Relaxed point defects in CdBeSe2 (Pna21)

Each is one defect in a periodic cell, named by the atoms that it adds and removes. Nearby atoms may have rearranged, and its site needn't be the most stable one. Unless it was free, the lattice is the bulk crystal's, which may come from another functional.

Cl in place of one Se atom (Be16Cd16ClSe31, charge -1), relaxed in HSE06:
64
Lattice="-6.7872 -8.0318 6.525 6.7872 -8.0318 6.525 -6.7872 8.0318 6.525" pbc="T T T"
Cd -0.654 -1.013 3.242
Se -2.707 2.75 3.906
Se 0.372 -3.181 4.286
Se -3.068 -0.782 4.277
Cd 0.629 -7.072 6.488
Cd -2.734 -5.022 6.513
Be -6.272 -2.976 6.526
Be 0.495 -3.013 6.535
Be -2.914 -1.035 6.516
Cd -6.181 0.973 6.537
Be -6.285 5.022 6.506
Cd -6.157 -7.029 6.576
Cd 4.045 -5.002 6.589
Cd -2.793 2.978 6.56
Se -4.092 -2.835 7.039
Se -0.749 -1.241 7.15
Se -3.697 -7.273 7.519
Se -7.14 3.247 7.527
Se 3.039 -7.254 7.574
Se -0.318 -4.822 7.55
Se -3.757 0.753 7.602
Se -7.106 -4.783 7.664
Cd -4.667 -2.263 9.61
Cd -7.065 -1.048 9.735
Cd 2.803 -11.094 9.778
Cd -3.99 -11.041 9.765
Cd -0.604 -9.055 9.807
Be -3.813 -6.959 9.763
Be 2.851 -7.035 9.795
Be -0.571 -5.035 9.794
Cd -0.57 -1.013 9.79
Be -7.232 3.068 9.78
Be -7.328 -5.228 9.904
Be -3.835 1.102 9.877
Se -2.746 -5.085 10.293
Se -6.016 -6.924 10.404
Se 0.703 -6.819 10.406
Se -5.977 1.387 10.429
Se -9.378 2.792 10.386
Se -2.599 2.86 10.466
Se 0.384 -11.305 10.821
Se -3.045 -8.79 10.766
Se 0.395 -3.259 10.796
Se -9.606 -0.806 10.76
Se -2.916 -0.656 10.874
Cl -6.641 -3.811 11.266
Cd -2.759 -5.009 12.905
Be -2.902 -9.038 12.994
Be -9.638 -1.041 13.009
Cd -6.138 -7.097 13.06
Be -2.901 -1.004 13.063
Be -6.326 -3.147 13.236
Se -0.779 -9.248 13.554
Se -10.904 -2.805 13.638
Se -4.145 -2.83 13.65
Se -4.131 -10.819 13.659
Se -7.492 -1.279 13.664
Se -0.737 -1.23 13.663
Se -3.701 -7.238 14.054
Se -7.169 -4.926 14.216
Cd -3.952 -11.015 16.309
Be -3.768 -7.055 16.312
Be -7.224 -5.101 16.415
Se -5.943 -6.872 16.983

Cl in place of one Se atom (Be16Cd16ClSe31, atomic moments summing to 0.5 μB), relaxed in HSE06:
64
Lattice="-6.7872 -8.0318 6.525 6.7872 -8.0318 6.525 -6.7872 8.0318 6.525" pbc="T T T"
Cd -0.652 -1.008 3.245
Se -2.703 2.783 3.891
Se 0.371 -3.205 4.272
Se -3.078 -0.77 4.268
Cd -6.167 -7.037 6.546
Cd 0.616 -7.047 6.518
Cd -2.762 -5.015 6.489
Cd 4.021 -4.988 6.549
Be -6.299 -2.993 6.504
Be 0.483 -2.997 6.518
Be -2.922 -1.004 6.504
Cd -6.177 0.993 6.499
Cd -2.811 3.014 6.541
Be -6.302 5.04 6.507
Se -4.133 -2.809 7.04
Se -0.765 -1.226 7.135
Se -3.717 -7.256 7.52
Se -0.351 -4.795 7.536
Se -7.145 3.245 7.52
Se 3.035 -7.238 7.561
Se -7.125 -4.785 7.621
Se -3.763 0.776 7.573
Cd -4.262 -2.707 9.679
Cd -7.03 -1.013 9.676
Cd 2.786 -11.075 9.768
Cd -3.988 -11.02 9.762
Cd -0.615 -9.031 9.787
Be -3.867 -6.951 9.758
Be 2.852 -7.01 9.785
Be -7.346 -5.181 9.844
Be -0.562 -4.982 9.774
Cd -0.598 -0.984 9.779
Be -3.851 1.087 9.826
Be -7.257 3.043 9.766
Se -2.771 -5.063 10.319
Se -6.046 -6.872 10.402
Se 0.685 -6.787 10.383
Se -5.988 1.326 10.427
Se -9.403 2.802 10.373
Se -2.613 2.846 10.429
Se -9.597 -0.8 10.749
Se 0.361 -11.287 10.801
Se -3.044 -8.761 10.783
Se 0.376 -3.224 10.793
Se -2.999 -0.698 10.844
Cl -6.633 -3.595 11.113
Be -2.915 -9.033 13.018
Cd -2.774 -5.001 12.962
Be -9.658 -1.024 12.997
Cd -6.152 -7.086 13.052
Be -2.92 -0.998 13.062
Be -6.333 -3.087 13.207
Se -0.755 -9.253 13.585
Se -10.921 -2.782 13.636
Se -4.16 -2.811 13.637
Se -4.143 -10.812 13.652
Se -7.511 -1.25 13.654
Se -0.759 -1.217 13.658
Se -3.717 -7.237 14.057
Se -7.168 -4.883 14.142
Cd -3.97 -10.994 16.302
Be -3.788 -7.055 16.31
Be -7.239 -5.078 16.363
Se -5.97 -6.853 16.954

Bi in place of one Cd atom (Be16BiCd15Se32, charge +1), loosely relaxed in r2SCAN:
64
Lattice="-6.7872 -8.0318 6.525 6.7872 -8.0318 6.525 -6.7872 8.0318 6.525" pbc="T T T"
Cd -0.645 -1.038 3.334
Se -2.67 2.792 3.9
Se 0.367 -3.259 4.3
Se -3.066 -0.784 4.3
Cd 0.615 -7.056 6.529
Cd 3.902 -4.983 6.489
Cd -2.736 -4.905 6.476
Be 0.486 -3.006 6.536
Be -6.303 -2.92 6.505
Be -2.919 -1.002 6.539
Cd -6.162 0.979 6.499
Cd -2.808 3.028 6.532
Be -6.298 4.944 6.526
Bi -6.211 -7.041 6.628
Se -0.751 -1.218 7.126
Se -4.156 -2.779 7.156
Se -3.626 -7.212 7.55
Se 3.058 -7.25 7.553
Se -0.346 -4.806 7.557
Se -7.25 -4.627 7.586
Se -3.753 0.787 7.56
Se -7.151 3.177 7.55
Cd -4.01 -11.054 9.775
Cd 2.771 -11.052 9.777
Cd -0.622 -9.012 9.787
Be -3.875 -7.002 9.823
Be 2.896 -7.019 9.793
Be -7.313 -4.993 9.828
Be -0.497 -5.032 9.795
Cd -4.016 -3.023 9.795
Cd -7.388 -0.979 9.781
Cd -0.64 -1.038 9.757
Be -3.892 1.008 9.793
Be -7.272 2.985 9.792
Se -6.07 -6.816 10.33
Se 0.736 -6.811 10.392
Se -2.659 -5.224 10.417
Se -6.043 1.216 10.421
Se -9.442 2.801 10.39
Se -2.661 2.796 10.402
Se 0.347 -11.258 10.811
Se -3.055 -8.812 10.811
Se -6.439 -3.222 10.827
Se 0.358 -3.242 10.816
Se -9.828 -0.79 10.799
Se -3.035 -0.783 10.819
Be -2.917 -9.027 13.049
Cd -6.191 -7.044 13.014
Be -9.674 -1.042 13.019
Be -2.965 -1.044 13.05
Cd -2.796 -4.988 13.056
Be -6.328 -3.016 13.06
Se -4.156 -10.799 13.678
Se -0.757 -9.214 13.67
Se -10.94 -2.781 13.666
Se -4.184 -2.802 13.676
Se -0.846 -1.421 13.744
Se -7.539 -1.227 13.676
Se -3.77 -7.236 14.067
Se -7.166 -4.816 14.074
Cd -4.007 -11.068 16.305
Be -3.851 -7.022 16.302
Be -7.308 -5.001 16.31
Se -6.049 -6.818 16.893

Bi in place of one Cd atom (Be16BiCd15Se32, charge -1), loosely relaxed in r2SCAN:
64
Lattice="-6.7872 -8.0318 6.525 6.7872 -8.0318 6.525 -6.7872 8.0318 6.525" pbc="T T T"
Cd -0.632 -1.02 3.11
Se -2.667 2.779 3.897
Se 0.342 -3.22 4.277
Se -3.023 -0.771 4.282
Cd -3.117 -4.948 6.387
Bi -5.57 -6.473 6.52
Cd 3.948 -5.058 6.514
Be 0.428 -3.024 6.533
Be -2.901 -0.932 6.535
Cd -6.159 0.997 6.468
Cd -2.802 3.065 6.524
Be -6.378 5.012 6.512
Cd 0.521 -7.011 6.571
Be -6.315 -2.871 6.576
Se -0.758 -1.209 7.149
Se -4.178 -2.613 7.196
Se 2.994 -7.281 7.541
Se -0.544 -4.776 7.489
Se -7.103 3.191 7.538
Se -7.282 -4.564 7.632
Se -3.749 0.846 7.553
Se -3.212 -7.404 7.818
Be -0.546 -5.034 9.735
Cd -4.02 -11.074 9.783
Cd 2.799 -11.062 9.806
Cd -0.624 -9.056 9.756
Be 2.886 -7.033 9.775
Be -7.292 -5.025 9.826
Cd -3.993 -3.048 9.787
Cd -7.39 -0.986 9.829
Cd -0.639 -1.023 9.813
Be -3.885 1.008 9.801
Be -7.244 3 9.771
Be -3.827 -7.104 9.89
Se -6.041 -6.848 10.333
Se -9.396 2.785 10.309
Se 0.712 -6.819 10.353
Se -6.035 1.226 10.438
Se -2.64 2.789 10.413
Se -2.671 -5.245 10.472
Se 0.371 -11.267 10.845
Se -6.417 -3.252 10.826
Se 0.349 -3.271 10.784
Se -3.066 -0.798 10.816
Se -3.014 -8.901 10.909
Se -9.828 -0.783 10.855
Cd -6.188 -7.07 12.987
Be -2.927 -9.096 13.109
Cd -2.752 -5.012 13.1
Be -6.25 -3.083 13.05
Be -9.625 -1.125 13.121
Be -2.912 -1.081 13.063
Se -7.437 -1.329 13.646
Se -0.804 -1.293 13.596
Se -4.184 -10.873 13.7
Se -0.766 -9.165 13.709
Se -10.966 -2.81 13.675
Se -4.144 -2.846 13.692
Se -3.769 -7.273 14.046
Se -7.152 -4.841 14.058
Cd -4.004 -11.057 16.333
Be -3.865 -7.022 16.267
Be -7.262 -5.026 16.301
Se -6.048 -6.842 16.802

Bi in place of one Cd atom (Be16BiCd15Se32, charge -3), loosely relaxed in r2SCAN:
64
Lattice="-6.7872 -8.0318 6.525 6.7872 -8.0318 6.525 -6.7872 8.0318 6.525" pbc="T T T"
Cd -0.375 -0.686 3.055
Se -2.666 2.844 3.823
Se 0.31 -3.102 4.253
Se -2.872 -0.72 4.271
Cd 5.028 -6.173 6.341
Cd -6.07 0.797 6.432
Cd -2.98 3.08 6.443
Cd -2.813 -4.947 6.489
Be 0.579 -2.904 6.516
Be -2.784 -0.957 6.523
Be -6.399 4.856 6.519
Cd 0.569 -6.973 6.551
Be -6.304 -2.924 6.568
Bi -6.554 -8.149 6.855
Se -4.084 -2.685 7.098
Se -0.677 -1.174 7.25
Se -0.358 -4.71 7.522
Se -6.993 2.933 7.537
Se 2.944 -7.354 7.558
Se -3.78 -7.095 7.575
Se -3.696 0.786 7.561
Se -6.913 -4.64 7.673
Cd 2.833 -10.938 9.739
Cd -4.083 -3.014 9.735
Cd -0.65 -8.986 9.765
Be 2.938 -7.03 9.774
Be -3.881 -6.892 9.806
Be -0.466 -4.965 9.756
Be -7.25 -4.877 9.801
Cd -7.503 -0.843 9.772
Be -3.848 1.021 9.808
Be -7.219 3.051 9.778
Cd -4.007 -11.075 9.894
Cd -0.498 -0.831 9.974
Se 0.76 -6.794 10.357
Se -2.606 -5.14 10.416
Se -9.395 2.879 10.369
Se -6.017 1.267 10.453
Se -2.626 2.786 10.491
Se -5.94 -6.53 10.636
Se 0.372 -11.171 10.809
Se -3.065 -8.743 10.794
Se 0.41 -3.219 10.796
Se -6.527 -3.049 10.809
Se -3.057 -0.816 10.809
Se -9.926 -0.714 10.823
Be -2.967 -9.025 13.033
Be -6.603 -2.969 13.035
Be -3.237 -1.197 13.038
Cd -2.725 -4.852 13.064
Be -9.851 -0.898 13.101
Cd -6.171 -6.955 13.213
Se -4.061 -10.868 13.552
Se -0.788 -9.225 13.671
Se -4.544 -2.891 13.661
Se -11.03 -2.774 13.748
Se -7.68 -1.121 13.665
Se -1.492 -2.232 13.813
Se -3.682 -7.166 14.041
Se -7.389 -4.751 14.04
Cd -3.988 -11.001 16.143
Be -3.89 -6.912 16.263
Be -7.298 -4.944 16.272
Se -5.98 -6.603 16.836

Bi in place of one Cd atom (Be16BiCd15Se32, charge -2, atomic moments summing to 0.7 μB), loosely relaxed in r2SCAN:
64
Lattice="-6.7872 -8.0318 6.525 6.7872 -8.0318 6.525 -6.7872 8.0318 6.525" pbc="T T T"
Cd -0.578 -0.906 3.395
Se -2.696 2.845 3.864
Se 0.362 -3.198 4.337
Se -3.044 -0.742 4.338
Cd 4.913 -5.98 6.307
Cd 0.607 -6.958 6.55
Cd -6.152 0.911 6.49
Cd -2.951 3.096 6.475
Cd -2.833 -4.987 6.553
Be 0.578 -2.956 6.59
Be -6.324 -2.922 6.602
Be -2.865 -0.965 6.57
Be -6.367 4.928 6.582
Se -4.113 -2.717 7.127
Se -0.717 -1.191 7.206
Se 2.993 -7.304 7.59
Se -3.736 -7.171 7.613
Se -0.378 -4.743 7.573
Se -3.745 0.811 7.576
Se -7.105 3.082 7.57
Se -6.956 -4.635 7.707
Cd -4.073 -3.015 9.749
Cd 2.766 -11.022 9.814
Cd -0.648 -8.992 9.755
Be -3.891 -6.979 9.805
Be 2.9 -6.995 9.807
Be -0.502 -5.029 9.802
Be -7.302 -4.924 9.813
Cd -7.469 -0.921 9.791
Be -3.864 1.022 9.819
Be -7.244 3.03 9.823
Cd -4.005 -11.049 9.85
Cd -0.592 -0.965 9.873
Se 0.727 -6.815 10.392
Se -2.67 -5.189 10.418
Se -6.033 1.242 10.443
Se -2.641 2.819 10.401
Se -9.394 2.855 10.415
Se -6.06 -6.737 10.484
Se 0.327 -11.183 10.834
Se -3.053 -8.785 10.814
Se -6.479 -3.136 10.833
Se -9.895 -0.715 10.809
Se 0.366 -3.303 10.852
Se -3.108 -0.822 10.861
Be -2.948 -9.082 13.046
Cd -2.756 -4.945 13.045
Be -6.424 -2.946 13.033
Cd -6.183 -6.976 13.147
Be -3.066 -1.128 13.138
Be -9.764 -0.911 13.083
Se -4.062 -10.907 13.6
Se -0.774 -9.204 13.686
Se -4.307 -2.876 13.701
Se -11.009 -2.725 13.725
Se -7.581 -1.138 13.65
Se -3.684 -7.218 13.997
Se -7.317 -4.706 13.975
Se -1.078 -1.695 13.983
Cd -4.04 -10.997 16.196
Be -3.821 -6.92 16.216
Be -7.319 -4.877 16.206
Se -5.961 -6.561 16.516
Bi -6.475 -7.784 19.004

Bi in place of one Cd atom (Be16BiCd15Se32, atomic moments summing to 0.7 μB), loosely relaxed in r2SCAN:
64
Lattice="-6.7872 -8.0318 6.525 6.7872 -8.0318 6.525 -6.7872 8.0318 6.525" pbc="T T T"
Cd -0.628 -1.015 3.177
Se -2.669 2.774 3.912
Se 0.345 -3.23 4.286
Se -3.032 -0.787 4.285
Cd 0.589 -7.043 6.549
Bi -5.813 -6.592 6.506
Cd -2.836 -4.975 6.479
Cd 3.901 -5.031 6.489
Be 0.472 -3.002 6.527
Be -2.909 -1.003 6.524
Cd -6.165 1.019 6.495
Cd -2.81 3.028 6.54
Be -6.334 5.014 6.53
Be -6.322 -2.91 6.55
Se -0.758 -1.223 7.127
Se -4.16 -2.767 7.159
Se -0.386 -4.787 7.539
Se 3.032 -7.272 7.552
Se -7.327 -4.564 7.641
Se -3.755 0.783 7.552
Se -7.125 3.212 7.563
Se -3.373 -7.309 7.711
Cd -4.023 -11.066 9.781
Cd 2.779 -11.061 9.796
Cd -0.612 -9.048 9.779
Be 2.894 -7.034 9.79
Be -0.501 -5.038 9.781
Cd -4.008 -3.04 9.793
Cd -0.666 -1.069 9.774
Cd -7.394 -0.98 9.805
Be -3.895 1.001 9.79
Be -7.27 2.997 9.797
Be -3.83 -7.041 9.879
Be -7.302 -5.015 9.851
Se -6.04 -6.827 10.345
Se 0.729 -6.826 10.384
Se -6.045 1.224 10.43
Se -9.443 2.778 10.382
Se -2.656 2.786 10.394
Se -2.647 -5.228 10.457
Se 0.352 -11.286 10.836
Se 0.364 -3.262 10.81
Se -6.427 -3.23 10.829
Se -9.833 -0.787 10.832
Se -3.064 -0.795 10.818
Se -3.025 -8.861 10.859
Cd -6.185 -7.06 13.009
Be -2.906 -9.062 13.077
Cd -2.761 -4.995 13.086
Be -6.27 -3.046 13.054
Be -9.628 -1.09 13.068
Be -2.901 -1.055 13.06
Se -0.768 -1.274 13.631
Se -4.158 -10.829 13.689
Se -0.746 -9.177 13.686
Se -10.939 -2.797 13.674
Se -4.141 -2.818 13.688
Se -7.47 -1.282 13.665
Se -3.756 -7.255 14.05
Se -7.157 -4.822 14.05
Cd -3.998 -11.071 16.32
Be -3.879 -7.033 16.274
Be -7.289 -5.026 16.282
Se -6.084 -6.868 16.756

Bi in place of one Cd atom (Be16BiCd15Se32, charge +2, atomic moments summing to 0.7 μB), loosely relaxed in r2SCAN:
64
Lattice="-6.7872 -8.0318 6.525 6.7872 -8.0318 6.525 -6.7872 8.0318 6.525" pbc="T T T"
Cd -0.641 -1.023 3.402
Se -2.663 2.794 3.891
Se 0.37 -3.255 4.306
Se -3.079 -0.787 4.301
Cd 0.618 -7.053 6.509
Cd 3.856 -4.989 6.474
Cd -2.713 -4.873 6.465
Be 0.478 -3.01 6.54
Be -6.277 -2.932 6.483
Be -2.929 -0.997 6.536
Cd -6.183 0.978 6.509
Cd -2.798 3.01 6.53
Be -6.243 4.951 6.498
Bi -6.251 -7.06 6.586
Se -0.758 -1.215 7.118
Se -4.152 -2.781 7.162
Se -3.675 -7.209 7.539
Se 3.047 -7.241 7.561
Se -0.342 -4.818 7.561
Se -7.232 -4.685 7.58
Se -3.776 0.79 7.558
Se -7.155 3.237 7.553
Cd -0.667 -1.071 9.733
Cd -4.011 -11.05 9.78
Cd 2.774 -11.054 9.771
Cd -0.617 -9.003 9.792
Be 2.893 -7.016 9.804
Be -0.496 -5.038 9.799
Cd -4.017 -3.022 9.803
Cd -7.384 -0.978 9.786
Be -3.901 1.015 9.788
Be -7.271 3.003 9.795
Be -3.886 -7.005 9.851
Be -7.303 -5.023 9.868
Se -6.064 -6.822 10.363
Se 0.732 -6.81 10.408
Se -2.661 -5.228 10.398
Se -6.051 1.219 10.405
Se -9.436 2.809 10.389
Se -2.67 2.799 10.397
Se 0.353 -11.25 10.804
Se -3.051 -8.813 10.813
Se -6.442 -3.227 10.827
Se 0.364 -3.239 10.808
Se -9.824 -0.799 10.801
Se -3.041 -0.775 10.815
Cd -6.191 -7.048 13.029
Cd -2.796 -5.005 13.037
Be -9.669 -1.058 13.008
Be -2.981 -1.014 13.036
Be -2.922 -9.039 13.054
Be -6.317 -3.004 13.068
Se -4.16 -10.806 13.677
Se -0.765 -9.262 13.676
Se -10.916 -2.789 13.667
Se -4.156 -2.802 13.664
Se -7.544 -1.205 13.679
Se -0.825 -1.394 13.755
Se -3.766 -7.238 14.077
Se -7.15 -4.813 14.087
Cd -4.003 -11.071 16.301
Be -3.805 -7.026 16.308
Be -7.33 -4.969 16.316
Se -6.045 -6.813 16.865

Bi in place of one Cd atom (Be16BiCd15Se32, charge +2, atomic moments summing to 0.7 μB), loosely relaxed in HSE06:
64
Lattice="-6.7872 -8.0318 6.525 6.7872 -8.0318 6.525 -6.7872 8.0318 6.525" pbc="T T T"
Cd -0.645 -1.023 3.398
Se -2.659 2.794 3.887
Se 0.364 -3.259 4.306
Se -3.083 -0.785 4.302
Cd 0.617 -7.054 6.509
Cd 3.867 -4.989 6.477
Cd -2.713 -4.874 6.466
Be 0.475 -3.01 6.54
Be -6.278 -2.932 6.48
Be -2.932 -0.999 6.536
Cd -6.181 0.978 6.515
Cd -2.787 3.012 6.529
Be -6.247 4.953 6.5
Bi -6.242 -7.055 6.582
Se -0.763 -1.217 7.118
Se -4.158 -2.779 7.158
Se -3.68 -7.212 7.541
Se 3.048 -7.244 7.562
Se -0.341 -4.816 7.563
Se -7.226 -4.69 7.579
Se -3.766 0.789 7.559
Se -7.151 3.236 7.553
Cd -0.674 -1.076 9.738
Cd 2.77 -11.054 9.765
Cd -4.016 -11.046 9.779
Cd -0.623 -8.999 9.792
Be 2.895 -7.015 9.804
Be -0.492 -5.045 9.8
Cd -4.025 -3.024 9.803
Cd -7.387 -0.98 9.785
Be -3.897 1.018 9.786
Be -7.267 2.998 9.792
Be -3.889 -7 9.856
Be -7.301 -5.029 9.87
Se -6.061 -6.821 10.368
Se 0.738 -6.812 10.407
Se -2.657 -5.228 10.394
Se -6.044 1.218 10.401
Se -9.43 2.81 10.386
Se -2.666 2.802 10.394
Se 0.349 -11.251 10.804
Se -3.056 -8.807 10.815
Se -6.448 -3.232 10.83
Se 0.358 -3.246 10.812
Se -9.828 -0.795 10.802
Se -3.048 -0.772 10.817
Cd -6.183 -7.046 13.044
Cd -2.789 -5.004 13.037
Be -9.676 -1.062 13.007
Be -2.985 -1.011 13.035
Be -2.922 -9.044 13.054
Be -6.321 -3 13.069
Se -4.164 -10.807 13.673
Se -0.768 -9.264 13.671
Se -10.921 -2.794 13.662
Se -4.158 -2.799 13.657
Se -0.819 -1.375 13.746
Se -7.552 -1.206 13.675
Se -3.755 -7.242 14.083
Se -7.145 -4.807 14.094
Cd -4.009 -11.071 16.301
Be -3.802 -7.022 16.311
Be -7.327 -4.972 16.319
Se -6.042 -6.818 16.873

Bi in place of one Cd atom (Be16BiCd15Se32, charge +1), loosely relaxed in HSE06:
64
Lattice="-6.7872 -8.0318 6.525 6.7872 -8.0318 6.525 -6.7872 8.0318 6.525" pbc="T T T"
Cd -0.651 -1.04 3.33
Se -2.664 2.798 3.889
Se 0.362 -3.259 4.305
Se -3.074 -0.782 4.305
Cd 0.619 -7.056 6.528
Cd 3.912 -4.982 6.491
Cd -2.731 -4.903 6.474
Be 0.481 -3.003 6.539
Be -6.305 -2.917 6.505
Be -2.923 -1.002 6.541
Cd -6.161 0.977 6.502
Cd -2.8 3.027 6.53
Be -6.303 4.947 6.526
Bi -6.213 -7.042 6.634
Se -4.159 -2.779 7.149
Se -0.757 -1.215 7.124
Se -3.618 -7.214 7.554
Se 3.061 -7.249 7.556
Se -0.34 -4.805 7.561
Se -7.242 -4.623 7.592
Se -3.748 0.788 7.563
Se -7.144 3.181 7.555
Cd -4.014 -11.053 9.775
Cd 2.765 -11.053 9.775
Cd -0.628 -9.01 9.786
Be -3.87 -6.998 9.825
Be 2.901 -7.015 9.795
Be -7.306 -4.999 9.832
Be -0.491 -5.039 9.798
Cd -4.022 -3.024 9.794
Cd -7.394 -0.98 9.78
Cd -0.645 -1.039 9.758
Be -3.887 1.012 9.795
Be -7.264 2.983 9.795
Se -6.064 -6.821 10.328
Se 0.742 -6.818 10.389
Se -2.654 -5.22 10.408
Se -6.037 1.21 10.416
Se -9.433 2.807 10.382
Se -2.657 2.801 10.397
Se 0.341 -11.254 10.812
Se -3.058 -8.81 10.815
Se -6.445 -3.224 10.831
Se 0.351 -3.246 10.818
Se -9.832 -0.789 10.803
Se -3.044 -0.782 10.824
Cd -6.186 -7.044 13.017
Be -9.682 -1.047 13.021
Be -2.923 -9.031 13.052
Cd -2.787 -4.989 13.052
Be -6.335 -3.011 13.063
Be -2.976 -1.047 13.053
Se -4.158 -10.806 13.671
Se -0.765 -9.215 13.663
Se -10.944 -2.792 13.66
Se -4.19 -2.81 13.667
Se -0.856 -1.422 13.736
Se -7.547 -1.219 13.669
Se -3.762 -7.236 14.073
Se -7.158 -4.813 14.081
Cd -4.013 -11.067 16.305
Be -3.842 -7.019 16.306
Be -7.304 -5 16.314
Se -6.042 -6.82 16.884

Bi in place of one Cd atom (Be16BiCd15Se32, atomic moments summing to 0.7 μB), relaxed in HSE06:
64
Lattice="-6.7872 -8.0318 6.525 6.7872 -8.0318 6.525 -6.7872 8.0318 6.525" pbc="T T T"
Cd -0.607 -0.995 3.333
Se -2.661 2.798 3.897
Se 0.368 -3.251 4.3
Se -3.053 -0.781 4.302
Cd -2.787 -5.031 6.531
Cd 3.988 -4.997 6.517
Be 0.495 -3.008 6.532
Be -6.286 -2.914 6.535
Be -2.904 -1.013 6.535
Cd -6.141 0.974 6.501
Cd -2.823 3.037 6.531
Be -6.293 4.939 6.54
Cd 0.615 -7.045 6.551
Se -4.128 -2.791 7.136
Se -0.739 -1.215 7.105
Se 3.062 -7.262 7.563
Se -3.716 -7.234 7.577
Se -0.347 -4.791 7.556
Se -3.73 0.777 7.572
Se -7.13 3.163 7.561
Se -7.218 -4.561 7.66
Cd -0.641 -1.048 9.732
Cd -4.005 -11.052 9.773
Cd 2.778 -11.061 9.797
Cd -0.624 -9.018 9.779
Be -3.842 -7.01 9.772
Be 2.907 -7.018 9.797
Be -0.483 -5.031 9.791
Cd -4.013 -3.027 9.78
Cd -7.403 -0.971 9.788
Be -3.873 1.009 9.81
Be -7.258 2.983 9.805
Be -7.285 -4.99 9.857
Se -6.04 -6.799 10.37
Se 0.749 -6.816 10.391
Se -2.639 -5.219 10.408
Se -6.025 1.212 10.43
Se -9.421 2.803 10.403
Se -2.649 2.803 10.4
Se 0.347 -11.268 10.823
Se -3.043 -8.816 10.817
Se -6.43 -3.202 10.843
Se 0.366 -3.244 10.82
Se -9.831 -0.774 10.82
Se -3.028 -0.792 10.837
Bi 0.101 -15.059 12.897
Be -2.904 -9.038 13.042
Cd -6.167 -7.024 13.024
Cd -2.771 -4.983 13.042
Be -6.337 -2.994 13.064
Be -2.964 -1.078 13.078
Be -9.705 -0.973 13.076
Se -4.142 -10.814 13.668
Se -0.745 -9.198 13.668
Se -10.942 -2.781 13.663
Se -4.2 -2.825 13.684
Se -7.542 -1.214 13.67
Se -0.875 -1.49 13.773
Se -3.734 -7.238 14.048
Se -7.176 -4.794 14.051
Cd -3.994 -11.053 16.305
Be -3.819 -7.016 16.281
Be -7.296 -5.009 16.275
Se -6.025 -6.824 16.724

Bi in place of one Cd atom (Be16BiCd15Se32, charge -1), loosely relaxed in HSE06:
64
Lattice="-6.7872 -8.0318 6.525 6.7872 -8.0318 6.525 -6.7872 8.0318 6.525" pbc="T T T"
Cd -0.638 -1.018 3.116
Se -2.659 2.784 3.886
Se 0.333 -3.224 4.285
Se -3.031 -0.769 4.286
Cd -3.101 -4.946 6.385
Bi -5.564 -6.469 6.512
Cd 3.957 -5.057 6.516
Be 0.424 -3.025 6.538
Be -2.906 -0.941 6.536
Cd -6.155 0.991 6.47
Cd -2.798 3.062 6.521
Be -6.387 5.011 6.519
Cd 0.53 -7.012 6.569
Be -6.317 -2.874 6.576
Se -0.763 -1.21 7.144
Se -4.179 -2.63 7.184
Se 3.002 -7.286 7.543
Se -0.538 -4.782 7.496
Se -7.1 3.186 7.544
Se -7.266 -4.571 7.634
Se -3.744 0.837 7.557
Se -3.202 -7.399 7.823
Be -0.534 -5.037 9.74
Cd -4.029 -11.074 9.784
Cd 2.788 -11.057 9.801
Cd -0.63 -9.052 9.756
Be 2.894 -7.03 9.775
Be -7.283 -5.027 9.827
Cd -3.999 -3.048 9.787
Cd -7.398 -0.982 9.828
Cd -0.643 -1.017 9.814
Be -3.882 1.01 9.804
Be -7.241 2.995 9.776
Be -3.82 -7.095 9.891
Se -6.036 -6.851 10.333
Se -9.395 2.795 10.304
Se 0.722 -6.823 10.353
Se -6.03 1.22 10.434
Se -2.634 2.791 10.406
Se -2.659 -5.24 10.461
Se 0.364 -11.269 10.848
Se 0.339 -3.269 10.792
Se -6.425 -3.249 10.829
Se -3.071 -0.796 10.824
Se -3.02 -8.895 10.908
Se -9.836 -0.78 10.859
Cd -6.184 -7.072 12.992
Be -2.93 -9.096 13.107
Cd -2.747 -5.011 13.097
Be -6.263 -3.072 13.053
Be -9.639 -1.122 13.126
Be -2.914 -1.089 13.068
Se -7.453 -1.317 13.64
Se -0.806 -1.29 13.591
Se -4.186 -10.874 13.692
Se -0.772 -9.171 13.702
Se -10.972 -2.817 13.671
Se -4.156 -2.849 13.682
Se -3.76 -7.274 14.053
Se -7.148 -4.834 14.06
Cd -4.01 -11.057 16.33
Be -3.862 -7.015 16.27
Be -7.259 -5.028 16.301
Se -6.042 -6.839 16.797
